Relaxed structures from a DFT study of Sc on Ge's site in GeSi3 (P-4m2)

They can include metastable forms and reference structures, such as a clean host or a free molecule. Learned potentials proposed many of the starting structures, and made any amorphous part.

A periodic cell (Ge11ScSi36, charge -1), relaxed in r2SCAN:
48
Lattice="-3.8855 -7.7711 -5.4926 3.8855 -7.7711 5.4926 -7.7711 3.8855 5.4926" pbc="T T T"
Sc -3.853 -7.739 -5.424
Si -1.92 -9.749 -2.687
Si -5.856 -5.791 -2.695
Si -1.909 -5.763 -2.679
Si -1.929 -11.699 -1.397
Si -5.823 -7.77 -1.406
Si -1.921 -7.756 -1.418
Si -5.849 -3.867 -1.359
Si -1.92 -3.84 -1.364
Ge -3.861 -7.75 -0.024
Ge -0.006 -7.765 0.004
Ge -7.792 -3.867 0.018
Ge -3.876 -3.879 0.014
Si -0.011 -9.733 1.348
Si -3.865 -9.695 1.352
Si -7.792 -5.831 1.399
Si -3.886 -5.827 1.402
Si -0.011 -5.81 1.356
Si -7.794 -1.921 1.404
Si -3.88 -1.936 1.4
Si 0.011 -13.42 1.592
Si 0.002 -2.08 1.569
Si 1.905 -9.752 2.694
Si -5.796 -9.701 2.677
Si -1.941 -9.729 2.729
Si -5.841 -5.835 2.74
Si -1.939 -5.83 2.741
Si 1.908 -5.822 2.698
Si -5.834 -1.934 2.738
Si -1.969 -1.982 2.802
Si -5.712 -11.661 3.927
Si 1.867 -7.793 3.942
Si -5.839 -7.794 4.061
Si -1.947 -7.787 4.067
Si -5.838 -3.886 4.078
Si -1.979 -3.914 4.123
Si -5.824 0.015 4.069
Ge 0.014 -7.792 5.441
Ge -7.772 -7.798 5.483
Ge -3.895 -7.778 5.462
Ge -3.913 -3.914 5.515
Ge 0.003 -3.896 5.485
Ge -7.755 0.036 5.498
Ge -3.885 0.002 5.483
Si -3.899 -5.864 6.886
Si 0.027 -5.861 6.851
Si -3.896 -1.942 6.875
Si -1.905 -5.854 8.173

A periodic cell (Ge11ScSi36, charge +1), relaxed in r2SCAN:
48
Lattice="-3.8855 -7.7711 -5.4926 3.8855 -7.7711 5.4926 -7.7711 3.8855 5.4926" pbc="T T T"
Si -5.765 -5.897 -2.798
Si -1.911 -9.704 -2.681
Si -1.947 -11.66 -1.395
Si -5.848 -7.763 -1.366
Si -1.929 -7.741 -1.398
Si -5.764 -3.919 -1.439
Si -1.98 -3.872 -1.431
Ge -3.881 -11.633 0.007
Ge -7.778 -7.724 0.047
Ge -3.87 -7.734 -0.009
Ge -7.683 -3.862 -0.007
Ge -3.877 -3.869 0.018
Ge -0.041 -3.914 0.046
Si 0.027 -13.879 1.249
Si -0.037 -9.78 1.366
Si -3.854 -9.672 1.368
Si -0.025 -5.858 1.437
Si -7.773 -5.779 1.424
Si -3.895 -5.812 1.411
Si -7.739 -1.916 1.409
Si -3.882 -1.918 1.423
Si -0.029 -1.881 1.629
Si 1.862 -9.683 2.725
Si -5.775 -9.617 2.705
Si 1.917 -5.783 2.722
Si -9.721 -1.981 2.675
Si -1.942 -9.728 2.751
Si -5.83 -5.766 2.764
Si -1.97 -5.827 2.773
Si -1.996 -1.967 2.847
Si -5.825 -1.881 2.771
Si -5.74 -11.438 4.143
Si -1.973 -7.775 4.099
Si -5.835 -7.715 4.088
Si 1.865 -7.644 4.118
Si -5.824 -3.833 4.108
Si -5.823 0.078 4.118
Si -1.969 -3.917 4.151
Sc -7.721 2.547 4.578
Ge -7.771 -7.916 5.472
Ge -3.908 -7.752 5.511
Ge -0.051 -7.765 5.5
Ge -7.77 -3.897 5.492
Ge -3.904 -3.858 5.543
Si -3.896 -5.806 6.925
Si 0.042 -5.809 6.883
Si -3.882 -1.907 6.918
Si -1.873 -5.739 8.221

A periodic cell (Ge11ScSi36, atomic moments summing to 0.6 μB), relaxed in r2SCAN:
48
Lattice="-3.8855 -7.7711 -5.4926 3.8855 -7.7711 5.4926 -7.7711 3.8855 5.4926" pbc="T T T"
Sc -3.83 -7.667 -5.157
Si -1.925 -9.756 -2.722
Si -5.885 -5.804 -2.706
Si -1.948 -11.698 -1.407
Si -5.823 -7.786 -1.414
Si -1.941 -7.778 -1.425
Si -5.853 -3.859 -1.375
Si -1.935 -3.851 -1.377
Ge -3.873 -7.765 -0.025
Ge -7.812 -3.88 -0.013
Ge -3.887 -3.89 0.002
Si -3.874 -9.708 1.358
Si 0.004 -9.709 1.375
Si 0.004 -5.851 1.378
Si -7.787 -5.835 1.376
Si -3.886 -5.835 1.386
Si -7.778 -1.93 1.375
Si -3.887 -1.941 1.379
Si -0.014 -2.197 1.551
Si 0.001 -13.181 1.672
Si -5.807 -9.714 2.687
Si -1.945 -9.725 2.717
Si -5.837 -5.83 2.717
Si -1.942 -5.833 2.726
Si -5.832 -1.942 2.717
Si -1.981 -1.993 2.78
Si -9.66 -1.904 2.791
Si -5.827 -11.656 3.993
Si -5.809 -7.784 4.035
Si 1.975 -7.788 4.046
Si -5.819 0.003 4.047
Si -1.937 -7.783 4.06
Si -5.829 -3.889 4.059
Si -1.977 -3.925 4.116
Ge 0.02 -7.786 5.437
Ge -7.757 -7.739 5.416
Ge -3.883 -7.775 5.456
Ge -7.765 -3.887 5.469
Ge -3.913 -3.909 5.503
Ge -0.004 -3.893 5.479
Ge -7.751 -0.033 5.453
Ge -3.893 -0.007 5.47
Si -0.002 -5.851 6.849
Si -3.895 -5.86 6.876
Si -3.888 -1.944 6.869
Si -5.834 -5.844 8.212
Si -1.93 -5.839 8.192
Si -5.833 -1.959 8.209

A periodic cell (Ge11ScSi36, charge -2, atomic moments summing to 0.2 μB), relaxed in r2SCAN:
48
Lattice="-3.8855 -7.7711 -5.4926 3.8855 -7.7711 5.4926 -7.7711 3.8855 5.4926" pbc="T T T"
Si -1.92 -9.751 -2.672
Si -5.853 -5.792 -2.688
Si -1.907 -5.756 -2.667
Si -1.927 -11.706 -1.395
Si -5.818 -7.767 -1.41
Si -1.923 -7.753 -1.425
Si -5.852 -3.862 -1.362
Si -1.916 -3.83 -1.362
Ge 0.002 -11.705 0.006
Ge -7.761 -7.765 -0.001
Ge -0.012 -7.766 0.005
Ge -3.858 -7.746 -0.025
Sc -11.625 -3.855 0.023
Ge -7.794 -3.864 0.023
Ge -3.876 -3.875 0.021
Si -3.866 -9.689 1.345
Si -0.017 -9.738 1.34
Si -0.015 -5.807 1.348
Si -7.797 -5.826 1.403
Si -3.891 -5.832 1.402
Si -7.795 -1.921 1.409
Si -3.879 -1.934 1.406
Si 0.014 -13.464 1.596
Si 0.005 -2.039 1.574
Si 1.901 -9.756 2.689
Si -5.794 -9.696 2.676
Si -1.943 -9.726 2.733
Si -5.845 -5.841 2.748
Si -1.941 -5.835 2.743
Si 1.902 -5.818 2.697
Si -5.835 -1.925 2.749
Si -1.965 -1.979 2.81
Si -5.696 -11.661 3.906
Si 1.852 -7.795 3.92
Si -5.836 -7.798 4.063
Si -1.94 -7.788 4.063
Si -5.848 -3.886 4.072
Si -1.986 -3.92 4.115
Si -5.817 0.021 4.075
Ge 0.018 -7.798 5.446
Ge -3.887 -7.782 5.464
Ge -3.921 -3.916 5.514
Ge -0.002 -3.901 5.487
Ge -7.749 0.056 5.511
Si 0.03 -5.867 6.849
Si -3.899 -5.864 6.881
Si -3.899 -1.946 6.873
Si -1.902 -5.859 8.174

A periodic cell (Ge11ScSi36, atomic moments summing to 0.5 μB), relaxed in r2SCAN:
48
Lattice="-3.8855 -7.7711 -5.4926 3.8855 -7.7711 5.4926 -7.7711 3.8855 5.4926" pbc="T T T"
Si -1.947 -9.741 -2.731
Si -5.893 -5.784 -2.718
Si -1.962 -5.769 -2.749
Si -1.94 -11.685 -1.397
Si -5.841 -7.757 -1.417
Si -1.958 -7.745 -1.443
Si -5.875 -3.857 -1.383
Si -1.965 -3.864 -1.389
Ge -3.884 -7.749 -0.04
Ge -7.855 -3.859 -0.045
Ge -3.909 -3.882 0.001
Sc -11.219 -3.995 0.444
Si -3.863 -9.686 1.344
Si 0.021 -9.685 1.406
Si 0.02 -5.875 1.416
Si -7.811 -5.82 1.353
Si -3.9 -5.827 1.383
Si -7.824 -1.918 1.363
Si -3.922 -1.932 1.371
Si -0.068 -13.358 1.518
Si -0.086 -2.354 1.641
Si -5.807 -9.665 2.643
Si -1.945 -9.71 2.722
Si -5.858 -5.818 2.712
Si -1.952 -5.829 2.729
Si -5.869 -1.934 2.707
Si -2.05 -1.978 2.807
Si -5.819 -11.637 3.862
Si -5.826 -7.768 4.037
Si -5.832 0.015 4.032
Si -1.911 -7.775 4.066
Si -5.842 -3.878 4.053
Si -1.987 -3.923 4.127
Si 2.161 -7.798 4.195
Ge -3.881 -7.764 5.442
Ge 0.079 -7.788 5.42
Ge -7.768 -0.076 5.435
Ge -7.753 -7.712 5.458
Ge -7.778 -3.889 5.465
Ge -3.929 -3.91 5.505
Ge -0.007 -3.885 5.482
Ge -3.914 -0.001 5.462
Si 0.008 -5.862 6.831
Si -3.914 -5.863 6.874
Si -3.904 -1.937 6.861
Si -1.927 -5.849 8.14
Si -5.81 -5.807 8.263
Si -5.797 -1.99 8.271

A periodic cell (Ge11ScSi36, atomic moments summing to 0.5 μB), relaxed in r2SCAN:
48
Lattice="-3.8855 -7.7711 -5.4926 3.8855 -7.7711 5.4926 -7.7711 3.8855 5.4926" pbc="T T T"
Si -5.748 -5.859 -2.782
Si -1.926 -9.709 -2.688
Si -1.933 -11.659 -1.393
Si -5.84 -7.752 -1.383
Si -1.93 -7.732 -1.415
Si -5.787 -3.906 -1.417
Si -1.961 -3.854 -1.413
Ge -0.005 -11.814 0.01
Ge -3.877 -11.639 0.006
Ge -0.009 -7.807 0.003
Ge -7.773 -7.718 0.034
Ge -3.866 -7.732 -0.015
Ge -3.874 -3.866 0.021
Ge -7.707 -3.847 0.005
Ge -0.033 -3.925 0.074
Si 0.034 -13.88 1.271
Si -0.045 -9.798 1.354
Si -3.862 -9.671 1.367
Si -0.016 -5.877 1.42
Si -7.778 -5.776 1.425
Si -3.886 -5.812 1.412
Si -7.766 -1.909 1.42
Si -3.887 -1.92 1.425
Si -0.034 -1.936 1.602
Si 1.845 -9.67 2.722
Si -5.781 -9.615 2.704
Si 1.917 -5.787 2.725
Si -9.741 -1.936 2.702
Si -1.947 -9.723 2.754
Si -5.828 -5.772 2.766
Si -1.957 -5.826 2.775
Si -1.991 -1.966 2.84
Si -5.836 -1.875 2.77
Si -5.732 -11.466 4.095
Si -1.968 -7.774 4.104
Si -5.846 -7.719 4.098
Si 1.872 -7.67 4.086
Si -1.974 -3.906 4.15
Si -5.829 -3.832 4.107
Si -5.826 0.085 4.11
Sc -7.714 2.547 4.589
Ge -0.03 -7.77 5.492
Ge -3.908 -7.745 5.514
Ge -3.908 -3.862 5.549
Si -3.897 -5.806 6.934
Si 0.068 -5.826 6.875
Si -3.887 -1.898 6.912
Si -1.848 -5.725 8.206

A periodic cell (Ge11ScSi36, charge -1), relaxed in r2SCAN:
48
Lattice="-3.8855 -7.7711 -5.4926 3.8855 -7.7711 5.4926 -7.7711 3.8855 5.4926" pbc="T T T"
Si -5.879 -5.957 -2.773
Si -1.958 -9.793 -2.747
Si -1.961 -11.747 -1.461
Si -5.833 -7.881 -1.424
Si -1.917 -7.848 -1.422
Si -5.809 -3.986 -1.447
Si -1.941 -3.925 -1.437
Ge -3.871 -7.808 -0.037
Ge -7.767 -3.933 -0.046
Ge -3.88 -3.942 -0.011
Ge -0.01 -3.81 -0.006
Sc 0.004 -14.854 0.45
Si -3.86 -9.76 1.344
Si 0.025 -9.778 1.345
Si 0.005 -5.804 1.341
Si -7.744 -1.993 1.348
Si -7.795 -5.867 1.379
Si -3.882 -5.877 1.386
Si -3.868 -1.982 1.375
Si 0.007 -1.855 1.383
Si 0.009 -12.581 2.142
Si -5.788 -9.792 2.692
Si -1.921 -9.809 2.699
Si -5.838 -5.865 2.707
Si -1.926 -5.901 2.714
Si -9.635 -2.017 2.743
Si -5.815 -1.965 2.717
Si -1.919 -2.044 2.731
Si -1.939 -7.859 4.042
Si -5.792 -7.834 4.001
Si -5.825 -3.918 4.045
Si -5.902 -11.67 4.119
Si 2.039 -7.813 4.104
Si -1.959 -3.974 4.067
Si -5.845 -0.017 4.068
Ge -7.751 -7.837 5.367
Ge 0.015 -7.832 5.423
Ge -3.882 -7.812 5.457
Ge -7.75 -3.89 5.479
Ge -3.895 -3.939 5.476
Ge 0.002 -3.943 5.459
Ge -3.901 -0.043 5.475
Si -0.038 -5.893 6.844
Si -3.892 -5.876 6.877
Si -3.883 -1.991 6.872
Si -5.829 -5.859 8.223
Si -1.953 -5.834 8.242
Si -5.848 -2.03 8.199

A periodic cell (Ge11ScSi36, charge -1), relaxed in r2SCAN:
48
Lattice="-3.8855 -7.7711 -5.4926 3.8855 -7.7711 5.4926 -7.7711 3.8855 5.4926" pbc="T T T"
Si -5.922 -5.886 -2.759
Si -2.005 -9.734 -2.74
Si -2.016 -11.693 -1.457
Si -5.882 -7.816 -1.414
Si -1.967 -7.791 -1.413
Si -5.862 -3.919 -1.432
Si -1.997 -3.865 -1.433
Ge -3.921 -7.749 -0.025
Ge -0.032 -7.721 -0.004
Ge -7.819 -3.871 -0.032
Ge -3.93 -3.882 -0.001
Ge -0.066 -3.751 -0.001
Sc -0.122 -14.802 0.455
Si -0.034 -9.73 1.345
Si -0.053 -5.744 1.344
Si -3.914 -9.702 1.355
Si -7.839 -5.804 1.391
Si -3.932 -5.816 1.396
Si -7.789 -1.933 1.361
Si -3.915 -1.923 1.387
Si -0.041 -1.802 1.392
Si -0.023 -12.528 2.143
Si -5.842 -9.731 2.705
Si -1.974 -9.747 2.709
Si 1.882 -9.694 2.726
Si 1.865 -5.857 2.704
Si -5.884 -5.805 2.72
Si -1.978 -5.84 2.725
Si -1.967 -1.983 2.744
Si -5.862 -1.903 2.728
Si -9.675 -1.961 2.759
Si -5.844 -7.773 4.011
Si -1.995 -7.796 4.054
Si 1.965 -7.763 4.083
Si -5.876 -3.856 4.056
Si -2.011 -3.913 4.079
Si -5.898 0.046 4.078
Si -5.967 -11.595 4.154
Ge -7.805 -7.787 5.369
Ge -0.041 -7.775 5.436
Ge -3.936 -7.752 5.472
Ge -3.948 -3.88 5.49
Ge -0.049 -3.884 5.47
Ge -3.951 0.021 5.484
Si -3.939 -5.815 6.893
Si -0.087 -5.832 6.859
Si -3.935 -1.928 6.88
Si -2.004 -5.761 8.266

A periodic cell (Ge23ScSi72, charge +1), relaxed in r2SCAN:
96
Lattice="7.7711 0 -10.9852 3.8855 11.6566 -5.4926 7.7711 3.8855 10.9852" pbc="T T T"
Si 9.681 9.68 -13.678
Si 9.717 7.737 -12.371
Si 9.713 11.642 -12.384
Si 13.62 11.634 -12.378
Ge 11.671 7.747 -10.986
Ge 11.665 11.64 -10.994
Si 7.768 1.643 -9.774
Si 7.765 5.737 -9.601
Si 11.663 5.806 -9.587
Si 7.825 9.684 -9.622
Si 11.675 9.696 -9.597
Si 15.506 13.609 -9.609
Si 9.681 1.833 -8.339
Si 9.708 5.783 -8.265
Si 5.905 9.749 -8.267
Si 9.739 9.693 -8.251
Si 13.612 9.707 -8.246
Si 13.591 13.594 -8.237
Si 5.866 3.84 -6.963
Si 9.688 3.811 -6.971
Si 9.705 7.743 -6.929
Si 5.842 7.78 -6.893
Si 13.601 7.766 -6.907
Si 9.768 11.639 -6.914
Si 13.623 11.648 -6.905
Si 5.942 11.805 -6.874
Ge 11.637 3.866 -5.551
Ge 7.781 3.854 -5.527
Ge 7.787 7.763 -5.495
Ge 11.643 7.774 -5.53
Ge 7.859 11.647 -5.495
Ge 11.692 11.649 -5.501
Ge 15.551 11.664 -5.49
Ge 3.898 7.74 -5.409
Si 11.617 5.825 -4.158
Si 3.914 1.947 -4.119
Si 7.778 1.926 -4.107
Si 3.909 5.767 -4.066
Si 7.776 5.803 -4.118
Si 7.782 9.705 -4.091
Si 11.657 9.704 -4.107
Si 15.54 9.716 -4.094
Si 11.665 13.589 -4.098
Si 15.546 13.603 -4.091
Si 3.902 9.793 -3.887
Si 5.843 1.928 -2.759
Si 9.711 5.819 -2.766
Si 13.551 5.868 -2.821
Si 13.593 9.723 -2.755
Si 13.603 13.605 -2.75
Si 5.859 5.804 -2.741
Si 5.884 9.665 -2.68
Si 9.725 9.711 -2.748
Si 9.73 13.593 -2.748
Si 1.944 3.877 -1.411
Si 5.822 3.86 -1.405
Si 9.676 3.882 -1.416
Si 13.517 4.06 -1.363
Si 5.866 7.726 -1.368
Si 9.716 7.762 -1.416
Si 13.586 7.774 -1.433
Si 9.725 11.658 -1.403
Si 13.597 11.663 -1.408
Ge 3.883 3.868 -0.006
Ge 7.754 3.878 0
Ge 11.589 3.893 0.003
Ge 15.527 7.623 -0.035
Ge 7.805 7.753 0.025
Ge 11.657 7.759 -0.013
Ge 7.791 11.65 0.004
Ge 15.536 11.583 -0.009
Ge 11.662 11.657 0.013
Ge 15.54 15.536 -0.011
Si 3.91 1.925 1.397
Si 7.778 5.811 1.413
Si 11.64 5.826 1.406
Si 7.787 9.714 1.409
Si 11.658 9.705 1.392
Si 11.664 13.621 1.416
Si 13.638 5.742 2.655
Si 5.832 5.822 2.743
Si 9.733 9.732 2.75
Si 13.598 9.697 2.727
Si 9.659 13.661 2.73
Si 9.711 5.834 2.758
Si 5.836 3.877 4.079
Si 9.712 3.886 4.089
Si 9.711 7.784 4.09
Si 9.726 11.692 4.102
Sc 11.672 14.204 4.571
Ge 11.69 7.746 5.433
Ge 7.77 3.897 5.492
Ge 7.766 7.776 5.49
Si 7.771 5.834 6.889
Si 9.749 5.868 8.183
Si 9.709 9.701 8.234

A periodic cell (Ge23ScSi72, atomic moments summing to 0.5 μB), relaxed in r2SCAN:
96
Lattice="7.7711 0 -10.9852 3.8855 11.6566 -5.4926 7.7711 3.8855 10.9852" pbc="T T T"
Si 9.706 5.825 -13.716
Si 9.714 9.675 -13.704
Si 9.701 7.754 -12.359
Si 9.71 11.624 -12.364
Si 13.589 11.616 -12.373
Ge 7.767 7.778 -10.976
Ge 11.656 7.766 -10.973
Ge 7.767 11.658 -10.965
Ge 11.653 11.652 -10.967
Sc 7.729 0.287 -10.8
Si 11.661 5.825 -9.569
Si 7.764 5.859 -9.561
Si 7.766 9.71 -9.578
Si 11.656 9.707 -9.567
Si 15.537 13.575 -9.585
Si 7.777 2.411 -9.219
Si 9.79 1.942 -8.164
Si 5.819 5.824 -8.227
Si 9.717 5.819 -8.229
Si 5.834 9.703 -8.243
Si 9.705 9.716 -8.235
Si 13.6 9.713 -8.226
Si 13.604 13.597 -8.226
Si 5.808 3.909 -6.851
Si 5.821 7.771 -6.884
Si 9.7 7.774 -6.899
Si 13.596 7.77 -6.888
Si 5.87 11.642 -6.935
Si 9.735 11.651 -6.878
Si 13.611 11.655 -6.883
Si 9.746 3.903 -6.842
Ge 3.871 3.898 -5.464
Ge 7.774 3.875 -5.475
Ge 3.881 7.759 -5.477
Ge 7.766 7.766 -5.485
Ge 11.64 7.782 -5.506
Ge 7.782 11.642 -5.5
Ge 11.674 11.654 -5.479
Ge 15.552 11.655 -5.481
Ge 11.682 3.896 -5.444
Si 7.771 1.935 -4.068
Si 3.892 1.956 -4.091
Si 3.879 5.83 -4.067
Si 7.767 5.824 -4.077
Si 11.648 5.865 -4.089
Si 7.762 9.708 -4.08
Si 11.653 9.709 -4.083
Si 15.542 9.707 -4.085
Si 11.66 13.595 -4.078
Si 15.55 13.596 -4.077
Si 3.888 9.651 -4.024
Si 1.962 1.922 -2.756
Si 13.578 5.828 -2.762
Si 5.823 1.936 -2.732
Si 5.826 5.828 -2.728
Si 9.712 5.824 -2.736
Si 5.827 9.669 -2.721
Si 9.708 9.707 -2.742
Si 13.599 9.713 -2.741
Si 9.719 13.596 -2.733
Si 13.605 13.597 -2.737
Si 13.522 3.871 -1.485
Si 1.962 3.866 -1.412
Si 5.819 3.881 -1.394
Si 9.689 3.883 -1.386
Si 5.85 7.755 -1.362
Si 9.708 7.766 -1.394
Si 13.572 7.763 -1.408
Si 9.706 11.648 -1.399
Si 13.596 11.653 -1.395
Ge 3.883 3.884 0.013
Ge 7.752 3.882 0.015
Ge 11.641 3.873 -0.008
Ge 7.785 7.756 0.036
Ge 11.647 7.771 0.013
Ge 15.538 7.834 -0.043
Ge 7.761 11.64 0
Ge 11.651 11.656 0.003
Si 3.904 1.931 1.397
Si 7.776 5.815 1.427
Si 11.639 5.818 1.398
Si 7.772 9.709 1.418
Si 11.651 9.715 1.41
Si 11.655 13.592 1.41
Si 9.698 13.576 2.73
Si 5.83 5.823 2.763
Si 9.715 5.82 2.768
Si 13.528 5.83 2.819
Si 9.714 9.711 2.76
Si 5.83 3.882 4.107
Si 9.72 3.878 4.104
Si 9.712 7.769 4.103
Si 9.719 11.653 4.099
Ge 7.775 3.88 5.503
Ge 7.767 7.762 5.501
Si 7.772 5.822 6.905

A periodic cell (Ge11ScSi36, charge -1), relaxed in r2SCAN:
48
Lattice="-3.8855 -7.7711 -5.4926 3.8855 -7.7711 5.4926 -7.7711 3.8855 5.4926" pbc="T T T"
Si -1.946 -9.753 -2.67
Si -5.885 -5.792 -2.661
Si -1.929 -5.757 -2.658
Si -1.923 -11.693 -1.36
Si -5.824 -7.771 -1.382
Si -1.916 -7.751 -1.406
Si -5.866 -3.864 -1.33
Si -1.919 -3.847 -1.324
Ge -3.888 -11.66 0.02
Ge 0.01 -11.685 0.035
Ge -7.775 -7.773 0.014
Ge 0 -7.772 0.028
Ge -3.854 -7.743 -0.018
Ge -7.828 -3.864 0.041
Ge -3.887 -3.88 0.042
Sc -11.447 -3.861 0.135
Si -3.862 -9.677 1.366
Si 0.003 -9.729 1.397
Si -7.814 -5.833 1.423
Si -3.892 -5.832 1.425
Si 0.001 -5.823 1.394
Si -7.819 -1.917 1.426
Si -3.892 -1.933 1.42
Si -0.022 -13.422 1.631
Si -0.025 -2.1 1.597
Si -5.79 -9.676 2.685
Si -1.947 -9.725 2.753
Si 1.927 -9.736 2.756
Si -5.854 -5.833 2.759
Si -1.942 -5.828 2.76
Si 1.923 -5.844 2.756
Si -1.989 -1.977 2.828
Si -5.851 -1.937 2.755
Si -5.666 -11.655 3.864
Si -5.834 -7.788 4.095
Si -1.923 -7.782 4.087
Si 1.978 -7.798 4.057
Si -5.831 -3.887 4.1
Si -1.983 -3.912 4.148
Si -5.821 0.012 4.085
Ge -3.876 -7.777 5.484
Ge 0.05 -7.798 5.452
Ge -3.912 -3.915 5.546
Ge -7.741 0.025 5.526
Si -3.906 -5.867 6.912
Si 0.022 -5.871 6.859
Si -3.899 -1.941 6.906
Si -1.903 -5.87 8.176

A periodic cell (Ge23ScSi72, charge -1), relaxed in r2SCAN:
96
Lattice="7.7711 0 -10.9852 3.8855 11.6566 -5.4926 7.7711 3.8855 10.9852" pbc="T T T"
Si 9.7 9.68 -13.684
Si 9.699 7.75 -12.36
Si 9.719 11.659 -12.379
Si 13.588 11.651 -12.396
Ge 7.778 3.919 -10.97
Ge 7.775 7.765 -10.976
Ge 11.663 7.769 -10.98
Ge 11.66 11.655 -10.978
Si 7.775 5.847 -9.57
Si 11.657 5.833 -9.572
Si 7.787 9.705 -9.605
Si 11.661 9.716 -9.573
Si 15.537 13.576 -9.599
Si 7.776 2.099 -9.442
Si 5.866 9.696 -8.273
Si 5.819 1.976 -8.192
Si 9.733 1.978 -8.191
Si 5.837 5.833 -8.23
Si 9.718 5.827 -8.226
Si 9.713 9.724 -8.24
Si 13.607 9.713 -8.235
Si 13.608 13.599 -8.234
Si 5.972 11.658 -7.023
Si 5.82 3.909 -6.867
Si 5.834 7.779 -6.888
Si 9.708 7.785 -6.902
Si 13.6 7.774 -6.892
Si 9.743 11.658 -6.87
Si 13.62 11.66 -6.888
Si 9.751 3.903 -6.849
Ge 3.896 0.003 -5.483
Ge 3.893 3.9 -5.481
Ge 7.781 3.887 -5.483
Ge 11.68 3.905 -5.451
Ge 3.89 7.741 -5.483
Ge 7.776 7.768 -5.486
Ge 11.644 7.79 -5.509
Sc 3.897 11.654 -5.468
Ge 7.797 11.654 -5.49
Ge 11.687 11.659 -5.484
Ge 15.557 11.655 -5.483
Si 7.776 1.945 -4.078
Si 3.907 1.966 -4.108
Si 3.887 5.82 -4.08
Si 7.775 5.83 -4.075
Si 11.657 5.875 -4.09
Si 7.767 9.712 -4.082
Si 11.662 9.719 -4.082
Si 15.548 9.713 -4.079
Si 11.66 13.604 -4.078
Si 15.554 13.604 -4.081
Si 3.887 9.558 -3.947
Si 1.98 1.959 -2.781
Si 13.585 5.849 -2.767
Si 5.833 1.936 -2.736
Si 1.951 5.823 -2.738
Si 5.83 5.827 -2.732
Si 9.719 5.829 -2.735
Si 5.846 9.669 -2.704
Si 9.713 9.708 -2.745
Si 13.603 9.71 -2.737
Si 9.711 13.597 -2.743
Si 13.609 13.598 -2.742
Si 13.471 3.885 -1.519
Si 1.942 3.883 -1.396
Si 5.816 3.884 -1.393
Si 9.691 3.886 -1.386
Si 5.865 7.754 -1.357
Si 9.722 7.771 -1.389
Si 13.61 7.771 -1.39
Si 9.709 11.654 -1.402
Si 13.601 11.658 -1.395
Ge 3.878 3.886 0.007
Ge 7.753 3.884 0.007
Ge 11.634 3.884 -0.004
Ge 7.797 7.75 0.038
Ge 11.667 7.773 0.01
Ge 7.753 11.641 -0.019
Ge 11.652 11.656 0
Si 3.88 1.947 1.412
Si 7.785 5.816 1.434
Si 11.673 5.829 1.411
Si 7.779 9.716 1.411
Si 11.663 9.722 1.413
Si 11.663 13.599 1.408
Si 9.691 13.578 2.713
Si 5.83 5.822 2.756
Si 9.734 5.82 2.758
Si 9.719 9.716 2.755
Si 5.833 3.885 4.105
Si 9.727 3.884 4.103
Si 9.72 7.773 4.099
Si 9.723 11.662 4.097
Ge 7.781 3.885 5.498
Ge 7.773 7.77 5.494
Si 7.779 5.834 6.902

A periodic cell (Ge23ScSi72, atomic moments summing to 0.5 μB), relaxed in r2SCAN:
96
Lattice="7.7711 0 -10.9852 3.8855 11.6566 -5.4926 7.7711 3.8855 10.9852" pbc="T T T"
Si 9.708 11.688 -12.366
Si 13.591 11.678 -12.375
Si 9.693 7.742 -12.347
Ge 7.768 3.875 -10.956
Ge 7.759 7.74 -10.969
Ge 11.657 7.775 -10.968
Ge 11.652 11.66 -10.97
Si 7.776 1.937 -9.552
Si 7.772 5.818 -9.564
Si 11.657 5.827 -9.569
Si 7.791 9.689 -9.601
Si 11.658 9.719 -9.567
Si 15.536 13.586 -9.585
Si 5.854 9.712 -8.276
Si 5.84 1.969 -8.229
Si 9.704 1.976 -8.215
Si 5.829 5.837 -8.234
Si 9.715 5.826 -8.222
Si 9.711 9.717 -8.228
Si 13.603 9.719 -8.23
Si 6.032 11.714 -7.093
Si 5.835 3.903 -6.893
Si 9.741 3.896 -6.859
Si 5.85 7.789 -6.896
Si 9.719 7.775 -6.891
Si 13.597 7.778 -6.891
Si 9.753 11.661 -6.883
Si 13.615 11.663 -6.888
Ge 3.883 0.002 -5.47
Ge 3.902 3.894 -5.514
Ge 7.776 3.889 -5.488
Ge 11.673 3.897 -5.458
Ge 7.78 7.768 -5.483
Ge 11.656 7.774 -5.486
Ge 7.804 11.672 -5.491
Ge 11.685 11.659 -5.475
Ge 15.553 11.655 -5.483
Sc 4.108 11.332 -5.411
Si 7.775 1.949 -4.078
Si 3.909 1.973 -4.112
Si 3.888 5.8 -4.077
Si 7.78 5.825 -4.078
Si 11.67 5.844 -4.072
Si 7.772 9.715 -4.092
Si 11.66 9.712 -4.081
Si 15.538 9.71 -4.086
Si 11.652 13.601 -4.075
Si 15.52 13.604 -4.093
Si 3.842 9.317 -3.749
Si 5.83 1.95 -2.736
Si 9.718 1.95 -2.735
Si 5.837 5.837 -2.737
Si 9.722 5.831 -2.734
Si 13.601 5.827 -2.731
Si 5.872 9.697 -2.676
Si 9.713 9.718 -2.737
Si 13.6 9.708 -2.734
Si 17.481 9.719 -2.743
Si 13.593 13.601 -2.731
Si 17.387 13.591 -2.655
Si 1.935 3.9 -1.386
Si 5.829 3.891 -1.392
Si 9.711 3.889 -1.386
Si 13.603 3.886 -1.408
Si 9.721 7.772 -1.391
Si 13.611 7.768 -1.389
Si 9.706 11.661 -1.4
Si 13.596 11.652 -1.396
Si 5.859 7.747 -1.346
Ge 3.883 3.891 0.004
Ge 7.769 3.885 0.012
Ge 11.664 3.892 -0.003
Ge 7.802 7.756 0.044
Ge 11.666 7.769 0.01
Ge 7.763 11.65 0.001
Ge 11.651 11.659 0.001
Si 3.872 1.954 1.417
Si 7.78 5.811 1.432
Si 11.666 5.826 1.416
Si 7.775 9.716 1.415
Si 11.66 9.717 1.405
Si 11.65 13.597 1.406
Si 9.695 13.617 2.738
Si 5.819 1.95 2.753
Si 5.829 5.83 2.76
Si 9.727 5.825 2.762
Si 9.72 9.716 2.752
Si 5.829 3.889 4.104
Si 9.719 3.886 4.105
Si 9.715 7.774 4.094
Si 9.704 11.669 4.077
Ge 7.775 3.887 5.502
Ge 7.769 7.771 5.493
Ge 11.654 11.612 5.467
Si 7.763 5.835 6.897
Si 9.739 5.907 8.179
